Relaxed structures: P-4m2 AlInP2(100) [zincblende (110)] on I4/m Ba2CaWO6(001)

3 cells of AlInP2(100) on 2 of Ba2CaWO6(001), with [001] along [100]; the film is strained by +4.2% and −1.2% in the plane and −1.3% along its normal. The learned potential PET-MAD placed the film on the substrate, for up to three pairs of terminations. DFT then relaxed up to 6 Å on each side of the interface, with the rest of the substrate held and the rest of the film rigid, and the same atoms of each slab alone.

The interface (15 Al, 20 Ba, 10 Ca, 15 In, 60 O, 30 P and 10 W atoms), relaxed in r2SCAN+rVV10:
160
Lattice="5.9248 0 0 0 11.8495 0 0 0 53.76" pbc="T T F"
Ca 2.965 2.96 7.226
Ca 2.965 8.885 7.226
O 1.341 1.306 7.396
O 4.62 1.337 7.406
O 1.31 4.583 7.412
O 4.59 4.616 7.413
O 1.341 7.23 7.396
O 4.62 7.261 7.406
O 1.31 10.508 7.412
O 4.59 10.54 7.413
W 0.003 0 7.614
W 0.003 5.924 7.614
O 0.006 0.006 9.42
Ba 2.967 0 9.391
Ba 0.004 2.962 9.388
O 0.006 5.931 9.42
Ba 2.967 5.925 9.391
Ba 0.004 8.887 9.388
O 2.962 2.955 9.578
O 2.962 8.88 9.578
O 4.269 1.552 11.543
O 1.556 1.654 11.541
W 2.962 2.96 11.514
O 4.37 4.267 11.534
O 1.655 4.366 11.537
O 4.269 7.476 11.543
O 1.556 7.578 11.541
W 2.962 8.885 11.514
O 4.37 10.191 11.534
O 1.655 10.291 11.537
Ca 0 5.922 11.62
Ca 0 11.847 11.62
O 2.962 2.962 13.463
O 2.962 8.887 13.463
Ba 2.962 0 13.637
Ba 0 2.962 13.637
Ba 2.962 5.925 13.637
Ba 0 8.887 13.637
O 0 0 13.811
O 0 5.925 13.811
W 0 0 15.732
O 1.396 1.32 15.732
O 4.605 1.396 15.732
Ca 2.962 2.962 15.732
O 1.32 4.529 15.732
O 4.529 4.605 15.732
W 0 5.925 15.732
O 1.396 7.245 15.732
O 4.605 7.321 15.732
Ca 2.962 8.887 15.732
O 1.32 10.453 15.732
O 4.529 10.53 15.732
O 0 0 17.654
O 0 5.925 17.654
Ba 2.962 0 17.828
Ba 0 2.962 17.828
Ba 2.962 5.925 17.828
Ba 0 8.887 17.828
O 2.962 2.962 18.002
O 2.962 8.887 18.002
Ca 0 0 19.923
O 1.566 1.643 19.923
O 4.282 1.566 19.923
W 2.962 2.962 19.923
O 4.359 4.282 19.923
O 1.643 4.359 19.923
Ca 0 5.925 19.923
O 4.282 7.491 19.923
O 1.566 7.567 19.923
W 2.962 8.887 19.923
O 4.359 10.207 19.923
O 1.643 10.283 19.923
Ba 2.968 -0.001 21.936
O 2.931 2.995 21.854
O 2.929 8.855 21.851
Ba 0.011 2.989 22.012
Ba 2.968 5.926 22.024
Ba 0.009 8.857 22.01
O 0.15 11.848 22.107
O 0.121 5.91 22.264
O 4.593 1.381 23.876
O 4.569 10.485 23.864
W 0.018 11.843 24.016
O 1.381 1.364 24.108
Ca 2.995 2.946 24.134
O 4.555 4.554 24.086
O 4.594 7.327 24.055
Ca 2.997 8.894 24.128
O 1.359 10.453 24.108
W 5.922 5.921 24.233
O 1.42 7.257 24.325
O 1.377 4.549 24.354
Ba 3.063 11.84 25.834
O 5.716 11.84 25.858
Ba 2.962 5.918 26.12
O 5.645 5.962 26.053
Ba 0.002 2.745 26.203
Ba 5.923 9.059 26.194
O 3.472 2.405 26.829
O 3.471 9.424 26.826
Al 2.921 2.113 28.5
Al 2.922 9.72 28.498
P 1.702 11.842 28.538
P 1.572 4.067 28.633
P 1.573 7.769 28.636
Al 2.568 5.917 29.533
P 4.36 1.935 30.482
P 4.359 9.896 30.481
In 0.113 11.84 30.478
In 0.027 3.862 30.643
In 0.026 7.97 30.644
P 4.457 5.916 30.818
Al 3.057 1.937 32.534
Al 3.057 9.893 32.533
P 1.655 11.84 32.547
P 1.684 3.916 32.589
P 1.684 7.913 32.59
Al 2.992 5.915 32.687
P 4.392 1.967 34.559
In 0.076 3.938 34.559
P 4.392 5.916 34.559
In 0.076 7.888 34.559
P 4.392 9.866 34.559
In 0.076 11.838 34.559
Al 3.039 1.958 36.532
P 1.689 3.93 36.532
Al 3.039 5.907 36.532
P 1.689 7.88 36.532
Al 3.039 9.857 36.532
P 1.689 11.83 36.532
P 4.392 1.967 38.506
In 0.076 3.938 38.507
P 4.392 5.916 38.506
In 0.076 7.888 38.507
P 4.392 9.866 38.506
In 0.076 11.838 38.507
Al 3.039 1.958 40.48
P 1.689 3.93 40.48
Al 3.039 5.907 40.48
P 1.689 7.88 40.48
Al 3.039 9.857 40.48
P 1.689 11.83 40.48
In 0.063 3.934 42.421
In 0.063 7.884 42.421
In 0.063 11.834 42.421
P 4.362 1.96 42.465
P 4.362 5.91 42.465
P 4.362 9.859 42.465
P 1.666 3.932 44.446
P 1.666 7.882 44.446
P 1.666 11.832 44.446
Al 3.017 1.958 44.483
Al 3.017 5.907 44.483
Al 3.017 9.857 44.483
In 5.574 3.932 45.934
In 5.574 7.882 45.934
In 5.574 11.832 45.934
P 4.218 1.957 46.526
P 4.218 5.906 46.526
P 4.218 9.856 46.526

The strained slab of P-4m2 AlInP2(100) [zincblende (110)] alone (15 Al, 15 In and 30 P atoms), relaxed in r2SCAN+rVV10:
60
Lattice="5.9248 0 0 0 11.8495 0 0 0 32" pbc="T T F"
P 1.603 3.928 6.933
P 1.601 7.878 6.931
P 1.602 11.827 6.933
Al 2.656 1.952 7.617
Al 2.656 5.903 7.616
Al 2.656 9.852 7.616
In 0.095 3.928 9.009
In 0.094 7.878 9.008
In 0.095 11.828 9.009
P 4.418 1.953 9.166
P 4.417 5.902 9.166
P 4.418 9.853 9.166
Al 3.029 1.953 11.13
P 1.662 3.928 11.072
Al 3.029 5.903 11.13
P 1.661 7.878 11.072
Al 3.029 9.852 11.13
P 1.661 11.827 11.072
P 4.395 1.953 13.077
In 0.079 3.925 13.078
P 4.395 5.902 13.077
In 0.079 7.874 13.078
P 4.395 9.852 13.077
In 0.079 11.824 13.078
Al 3.042 1.944 15.051
P 1.692 3.916 15.051
Al 3.042 5.894 15.051
P 1.692 7.866 15.051
Al 3.042 9.843 15.051
P 1.692 11.816 15.051
P 4.395 1.953 17.024
In 0.079 3.925 17.025
P 4.395 5.902 17.024
In 0.079 7.874 17.025
P 4.395 9.852 17.024
In 0.079 11.824 17.025
Al 3.042 1.944 18.998
P 1.692 3.916 18.998
Al 3.042 5.894 18.998
P 1.692 7.866 18.998
Al 3.042 9.843 18.998
P 1.692 11.816 18.998
In 0.066 3.92 20.939
In 0.066 7.87 20.939
In 0.066 11.82 20.939
P 4.365 1.946 20.983
P 4.365 5.896 20.983
P 4.365 9.845 20.983
Al 3.019 1.944 23.002
P 1.669 3.918 22.965
Al 3.019 5.894 23.002
P 1.669 7.868 22.965
Al 3.019 9.843 23.002
P 1.669 11.818 22.965
In 5.577 3.918 24.453
In 5.577 7.868 24.453
In 5.577 11.818 24.453
P 4.22 1.943 25.045
P 4.22 5.893 25.045
P 4.22 9.842 25.045

The interface (15 Al, 20 Ba, 10 Ca, 15 In, 60 O, 30 P and 10 W atoms), relaxed in r2SCAN+rVV10:
160
Lattice="5.9248 0 0 0 11.8495 0 0 0 53.76" pbc="T T F"
O 0.256 5.586 7.294
O 0.256 11.511 7.294
O 2.94 3.073 7.645
Ba 5.882 3.109 7.584
Ba 2.755 5.876 7.595
O 2.94 8.998 7.645
Ba 5.882 9.034 7.584
Ba 2.755 11.8 7.595
Ca 5.881 0.01 9.521
O 4.087 1.411 9.498
O 1.399 1.8 9.513
Ca 5.881 5.935 9.521
O 4.087 7.336 9.498
O 1.399 7.724 9.513
W 2.94 2.955 9.559
O 4.487 4.112 9.625
W 2.94 8.88 9.559
O 4.487 10.037 9.625
O 1.785 4.493 9.679
O 1.785 10.418 9.679
O 2.957 2.867 11.49
O 2.957 8.792 11.49
Ba 2.966 0.006 11.714
Ba 0.012 2.97 11.706
Ba 2.966 5.931 11.714
Ba 0.012 8.895 11.706
O 5.916 0.013 11.851
O 5.916 5.938 11.851
W 0 0 13.77
O 1.396 1.32 13.77
O 4.605 1.396 13.77
Ca 2.962 2.962 13.77
O 1.32 4.529 13.77
O 4.529 4.605 13.77
W 0 5.925 13.77
O 1.396 7.245 13.77
O 4.605 7.321 13.77
Ca 2.962 8.887 13.77
O 1.32 10.453 13.77
O 4.529 10.53 13.77
O 0 0 15.692
O 0 5.925 15.692
Ba 2.962 0 15.866
Ba 0 2.962 15.866
Ba 2.962 5.925 15.866
Ba 0 8.887 15.866
O 2.962 2.962 16.04
O 2.962 8.887 16.04
Ca 0 0 17.961
O 1.566 1.643 17.961
O 4.282 1.566 17.961
W 2.962 2.962 17.961
O 4.359 4.282 17.961
O 1.643 4.359 17.961
Ca 0 5.925 17.961
O 4.282 7.491 17.961
O 1.566 7.567 17.961
W 2.962 8.887 17.961
O 4.359 10.207 17.961
O 1.643 10.283 17.961
O 2.962 2.962 19.883
O 2.962 8.887 19.883
Ba 2.962 0 20.057
Ba 0 2.962 20.057
Ba 2.962 5.925 20.057
Ba 0 8.887 20.057
O 0 0 20.231
O 0 5.925 20.231
O 4.537 4.529 22.019
O 4.546 10.48 22.005
O 4.535 1.361 22.097
Ca 2.955 2.946 22.137
O 4.548 7.271 22.114
Ca 2.939 8.879 22.121
O 1.337 4.516 22.153
W 5.902 5.895 22.159
O 1.348 7.246 22.211
O 1.33 10.507 22.208
W 5.855 11.83 22.171
O 1.328 1.346 22.27
O 5.753 5.771 24.034
Ba 5.905 2.951 24.136
Ba 5.868 8.873 24.09
O 5.692 11.814 24.116
Ba 3.028 5.781 24.164
Ba 2.825 0.05 24.258
O 3.33 9.355 24.307
O 3.385 2.99 24.6
O 1.61 7.464 25.488
O 1.463 4.35 25.856
O 4.272 7.52 25.866
W 2.843 8.736 25.989
O 1.515 10.082 25.968
O 1.47 1.695 26.051
W 2.657 3.042 26.35
Ca 0.022 6.049 26.454
Ca 5.911 11.677 26.652
O 3.986 4.692 26.879
O 3.995 1.737 27.085
O 4.029 9.869 27.105
P 2.236 7.503 28.428
Al 3.372 5.325 28.463
P 1.95 11.496 28.702
Al 3.356 1.507 28.783
P 2.02 3.449 28.765
Al 3.375 9.637 28.77
P 4.811 5.575 30.42
In 0.56 7.528 30.394
P 4.866 9.488 30.598
P 4.798 1.536 30.65
In 0.354 3.552 30.65
In 0.514 11.471 30.712
P 2.095 3.583 32.522
Al 3.471 5.562 32.477
P 2.073 7.502 32.48
Al 3.472 9.442 32.54
Al 3.419 1.59 32.575
P 2.147 11.433 32.62
P 4.809 1.587 34.511
In 0.494 3.559 34.511
P 4.809 5.537 34.511
In 0.494 7.509 34.511
P 4.809 9.487 34.511
In 0.494 11.459 34.511
Al 3.457 1.578 36.484
P 2.107 3.551 36.484
Al 3.457 5.528 36.484
P 2.107 7.5 36.484
Al 3.457 9.478 36.484
P 2.107 11.45 36.484
P 4.809 1.587 38.458
In 0.494 3.559 38.459
P 4.809 5.537 38.458
In 0.494 7.509 38.459
P 4.809 9.487 38.458
In 0.494 11.459 38.459
Al 3.457 1.578 40.431
P 2.107 3.551 40.431
Al 3.457 5.528 40.431
P 2.107 7.5 40.431
Al 3.457 9.478 40.431
P 2.107 11.45 40.431
P 4.78 1.58 42.417
In 0.48 3.555 42.373
P 4.78 5.53 42.417
In 0.48 7.505 42.373
P 4.78 9.48 42.417
In 0.48 11.454 42.373
Al 3.434 1.578 44.435
P 2.084 3.553 44.398
Al 3.434 5.528 44.435
P 2.084 7.502 44.398
Al 3.434 9.478 44.435
P 2.084 11.452 44.398
In 0.067 3.553 45.886
In 0.067 7.502 45.886
In 0.067 11.452 45.886
P 4.635 1.577 46.478
P 4.635 5.527 46.478
P 4.635 9.477 46.478

The interface (15 Al, 20 Ba, 10 Ca, 15 In, 60 O, 30 P and 10 W atoms), relaxed in r2SCAN+rVV10:
160
Lattice="5.9248 0 0 0 11.8495 0 0 0 53.76" pbc="T T F"
Ca 2.965 2.96 7.133
Ca 2.965 8.885 7.133
O 1.341 1.306 7.303
O 4.62 1.337 7.313
O 1.31 4.583 7.319
O 4.59 4.616 7.32
O 1.341 7.23 7.303
O 4.62 7.261 7.313
O 1.31 10.508 7.319
O 4.59 10.54 7.32
W 0.003 0 7.521
W 0.003 5.924 7.521
O 0.006 0.006 9.327
Ba 2.967 0 9.298
Ba 0.004 2.962 9.295
O 0.006 5.931 9.327
Ba 2.967 5.925 9.298
Ba 0.004 8.887 9.295
O 2.962 2.955 9.485
O 2.962 8.88 9.485
O 4.269 1.552 11.45
O 1.556 1.654 11.448
W 2.962 2.96 11.421
O 4.37 4.267 11.44
O 1.655 4.366 11.443
O 4.269 7.476 11.45
O 1.556 7.578 11.448
W 2.962 8.885 11.421
O 4.37 10.191 11.44
O 1.655 10.291 11.443
Ca 0 5.922 11.527
Ca 0 11.847 11.527
O 2.962 2.962 13.369
O 2.962 8.887 13.369
Ba 2.962 0 13.544
Ba 0 2.962 13.544
Ba 2.962 5.925 13.544
Ba 0 8.887 13.544
O 0 0 13.718
O 0 5.925 13.718
W 0 0 15.639
O 1.396 1.32 15.639
O 4.605 1.396 15.639
Ca 2.962 2.962 15.639
O 1.32 4.529 15.639
O 4.529 4.605 15.639
W 0 5.925 15.639
O 1.396 7.245 15.639
O 4.605 7.321 15.639
Ca 2.962 8.887 15.639
O 1.32 10.453 15.639
O 4.529 10.53 15.639
O 0 0 17.56
O 0 5.925 17.56
Ba 2.962 0 17.735
Ba 0 2.962 17.735
Ba 2.962 5.925 17.735
Ba 0 8.887 17.735
O 2.962 2.962 17.909
O 2.962 8.887 17.909
Ca 0 0 19.83
O 1.566 1.643 19.83
O 4.282 1.566 19.83
W 2.962 2.962 19.83
O 4.359 4.282 19.83
O 1.643 4.359 19.83
Ca 0 5.925 19.83
O 4.282 7.491 19.83
O 1.566 7.567 19.83
W 2.962 8.887 19.83
O 4.359 10.207 19.83
O 1.643 10.283 19.83
O 2.929 2.932 21.757
Ba 2.96 5.925 21.845
O 2.93 8.916 21.758
Ba 2.964 0 21.914
Ba 0.01 2.947 21.903
Ba 0.013 8.903 21.904
O 0.166 5.92 22.022
O 0.132 11.841 22.161
O 4.564 4.57 23.77
O 4.592 7.301 23.776
W 0.005 5.921 23.93
O 4.599 1.396 23.962
O 1.352 4.534 24.034
O 1.377 7.283 24.031
O 4.557 10.489 23.97
Ca 2.998 2.975 24.069
Ca 2.996 8.867 24.07
W 5.923 11.847 24.115
O 1.417 1.33 24.227
O 1.379 10.478 24.236
Ba 3.034 5.918 25.768
O 5.702 5.921 25.785
O 5.666 0.009 25.956
Ba 0 3.095 26.047
Ba 0.001 8.731 26.049
Ba 2.972 11.841 25.987
O 3.403 3.34 26.49
O 3.403 8.494 26.491
In 2.981 3.785 28.562
P 1.56 5.916 28.564
In 2.98 8.047 28.563
P 1.397 1.858 28.706
P 1.396 9.973 28.706
In 2.779 11.84 29.483
P 4.75 3.958 30.468
Al 0.26 5.914 30.507
P 4.75 7.869 30.468
Al 0.177 2.026 30.686
Al 0.176 9.802 30.687
P 4.831 11.839 30.792
In 3.193 3.984 32.525
In 3.193 7.842 32.525
P 1.556 2.01 32.639
P 1.516 5.913 32.576
P 1.556 9.816 32.639
In 3.089 11.838 32.715
Al 0.186 1.964 34.575
P 4.761 3.936 34.575
Al 0.186 5.914 34.575
P 4.761 7.886 34.575
Al 0.186 9.864 34.575
P 4.761 11.836 34.575
P 1.539 1.973 36.549
In 3.148 3.945 36.55
P 1.539 5.923 36.549
In 3.148 7.894 36.55
P 1.539 9.873 36.549
In 3.148 11.844 36.55
Al 0.186 1.964 38.523
P 4.761 3.936 38.523
Al 0.186 5.914 38.523
P 4.761 7.886 38.523
Al 0.186 9.864 38.523
P 4.761 11.836 38.523
P 1.539 1.973 40.496
In 3.148 3.945 40.497
P 1.539 5.923 40.496
In 3.148 7.894 40.497
P 1.539 9.873 40.496
In 3.148 11.844 40.497
Al 0.17 1.976 42.442
Al 0.17 5.925 42.442
Al 0.17 9.875 42.442
P 4.734 0.001 42.497
P 4.734 3.95 42.497
P 4.734 7.9 42.497
P 1.561 1.973 44.399
P 1.561 5.923 44.399
P 1.561 9.873 44.399
In 3.158 3.947 44.552
In 3.158 7.897 44.552
In 3.158 11.847 44.552
Al 5.731 1.976 45.955
Al 5.731 5.926 45.955
Al 5.731 9.875 45.955
P 4.671 3.948 46.62
P 4.671 7.898 46.62
P 4.671 11.848 46.62

The strained slab of P-4m2 AlInP2(100) [zincblende (110)] alone (15 Al, 15 In and 30 P atoms), relaxed in r2SCAN+rVV10:
60
Lattice="5.9248 0 0 0 11.8495 0 0 0 32" pbc="T T F"
P 1.394 1.951 6.95
P 1.393 5.901 6.95
P 1.393 9.851 6.95
In 2.762 3.927 7.532
In 2.762 7.876 7.531
In 2.761 11.826 7.531
Al 0.206 1.952 8.995
P 4.772 3.927 9.031
Al 0.206 5.902 8.995
P 4.772 7.877 9.031
Al 0.205 9.851 8.995
P 4.771 11.827 9.031
P 1.536 1.952 11.021
In 3.158 3.927 11.045
P 1.536 5.902 11.021
In 3.158 7.877 11.045
P 1.536 9.852 11.021
In 3.158 11.827 11.045
Al 0.204 1.952 13.001
P 4.779 3.924 13.001
Al 0.204 5.902 13.001
P 4.779 7.874 13.001
Al 0.204 9.851 13.001
P 4.779 11.824 13.001
P 1.557 1.961 14.975
In 3.166 3.933 14.976
P 1.557 5.911 14.975
In 3.166 7.883 14.976
P 1.557 9.861 14.975
In 3.166 11.832 14.976
Al 0.204 1.952 16.949
P 4.779 3.924 16.949
Al 0.204 5.902 16.949
P 4.779 7.874 16.949
Al 0.204 9.851 16.949
P 4.779 11.824 16.949
P 1.557 1.961 18.922
In 3.166 3.933 18.923
P 1.557 5.911 18.922
In 3.166 7.883 18.923
P 1.557 9.861 18.922
In 3.166 11.832 18.923
Al 0.188 1.964 20.868
P 4.752 3.938 20.923
Al 0.188 5.913 20.868
P 4.752 7.888 20.923
Al 0.188 9.863 20.868
P 4.752 11.838 20.923
P 1.578 1.961 22.825
P 1.578 5.911 22.825
P 1.578 9.861 22.825
In 3.176 3.936 22.978
In 3.176 7.885 22.978
In 3.176 11.835 22.978
Al 5.748 1.964 24.381
Al 5.748 5.913 24.381
Al 5.748 9.863 24.381
P 4.689 3.936 25.047
P 4.689 7.886 25.047
P 4.689 11.836 25.047
